Relaxed structures: In0.5Ga0.5P/In0.5Al0.25Ga0.25As0.125P0.875 on GaAs(001)

Each layer is strained to the substrate's lattice, and an alloy is one quasirandom cell.

Bulk In0.5Al0.25Ga0.25As0.125P0.875, strained in its (001) plane (4 Al, 2 As, 4 Ga, 8 In and 14 P atoms), relaxed in r2SCAN+rVV10:
32
Lattice="7.9917 0 0 0 7.9917 0 0 0 11.4443" pbc="T T T"
Al 4.004 0.031 0.631
In 7.984 0.067 0.666
Ga 0.029 3.913 0.685
Al 3.971 3.96 0.661
P 5.989 3.981 1.928
P 5.874 0 2.043
P 2.007 3.879 2.036
As 2.115 0.104 2.155
In 5.954 2.031 3.533
In 5.955 5.949 3.523
Ga 2.031 2.074 3.561
In 2.025 5.913 3.561
P 0.1 2.013 4.903
P 3.889 2.121 5.012
P 7.977 5.994 5.024
P 4.002 5.883 5.137
In 0.043 0.047 6.492
In 3.96 0.05 6.479
In 0.033 3.963 6.504
Al 3.967 3.956 6.49
P 5.882 3.875 7.858
P 5.991 0.121 7.971
P 2.117 3.99 7.973
P 2.009 0.011 8.088
Ga 5.96 2.041 9.334
Al 2.077 5.965 9.323
In 5.918 5.957 9.304
Ga 2.033 2.034 9.354
P 7.986 2.106 10.612
P 4.003 2.007 10.723
As 0.1 5.879 10.714
P 3.89 5.985 10.833

A superlattice of the two layers (6 Al, 3 As, 18 Ga, 24 In and 45 P atoms), relaxed in r2SCAN:
96
Lattice="7.9917 0 0 0 7.9917 0 0 0 34.1646" pbc="T T T"
Ga 7.976 3.997 0.629
Ga 3.993 7.983 0.645
In 7.985 0.004 0.658
Ga 3.999 4.002 0.663
P 1.986 3.998 1.923
P 2.109 0.004 2.037
P 5.992 4.054 1.984
P 5.875 7.915 2.081
Ga 5.95 5.951 3.427
In 2.039 2.041 3.508
In 5.955 2.023 3.505
In 2.026 5.957 3.502
P 7.858 5.99 4.822
P 4.117 5.883 4.941
P 0.001 1.989 4.969
P 4 2.107 5.091
Ga 4.042 4.04 6.43
In 7.951 4.035 6.421
In 4.035 7.949 6.427
In 7.942 7.94 6.427
P 2.107 4.107 7.785
P 5.888 4.001 7.908
P 1.993 7.877 7.901
P 5.989 0.003 8.023
Ga 2.037 5.956 9.246
In 2.033 2.03 9.255
Ga 5.955 2.035 9.277
Ga 5.962 5.964 9.262
P 0.003 5.883 10.508
P 7.883 2.111 10.624
P 4.001 5.994 10.619
P 4.102 1.988 10.736
Ga 4.025 4.032 11.971
Ga 7.952 4.04 11.978
Ga 4.041 7.945 12.013
In 7.956 7.953 11.97
P 2.005 4.004 13.217
P 5.974 4.116 13.341
P 2.093 7.988 13.329
P 5.91 7.866 13.468
In 2.038 2.037 14.796
In 5.961 2.038 14.792
In 2.028 5.958 14.811
Ga 5.956 5.943 14.86
P 7.909 5.89 16.216
P 0.001 2.095 16.267
P 4.071 5.967 16.329
P 4.004 2.013 16.381
Ga 7.989 3.996 17.646
Al 4.041 7.985 17.629
Al 4.002 3.994 17.679
In 7.957 7.979 17.656
P 1.994 3.94 18.996
P 6.001 4.001 18.955
As 2.115 0.066 19.113
P 5.878 7.983 19.072
In 5.967 2.037 20.533
Ga 2.021 2.083 20.49
In 2.027 5.921 20.58
In 5.956 5.953 20.555
P 0.118 2.016 21.885
P 3.874 2.128 21.974
P 7.982 5.998 22.04
P 3.999 5.887 22.152
In 0.05 0.058 23.489
In 3.957 0.067 23.467
Al 3.963 3.949 23.478
In 0.039 3.958 23.501
P 5.88 3.873 24.847
P 5.991 0.126 24.96
P 2.123 3.989 24.968
P 2.013 0.014 25.083
Ga 2.036 2.035 26.345
Ga 5.958 2.042 26.326
Al 2.081 5.966 26.314
In 5.918 5.959 26.298
P 7.989 2.112 27.595
P 4.001 2.002 27.712
As 0.106 5.871 27.708
P 3.886 5.99 27.831
Al 3.995 0.037 29.081
In 0 0.073 29.082
Ga 0.04 3.903 29.13
Al 3.969 3.953 29.087
P 5.981 3.971 30.343
P 5.89 0.008 30.458
P 2.026 3.856 30.487
As 2.097 0.129 30.606
In 5.956 5.948 31.916
In 5.951 2.031 31.955
In 2.022 5.914 31.965
Ga 2.038 2.077 32.065
P 0.059 2.099 33.381
P 7.971 5.895 33.418
P 3.937 2.02 33.501
P 4.003 5.976 33.52
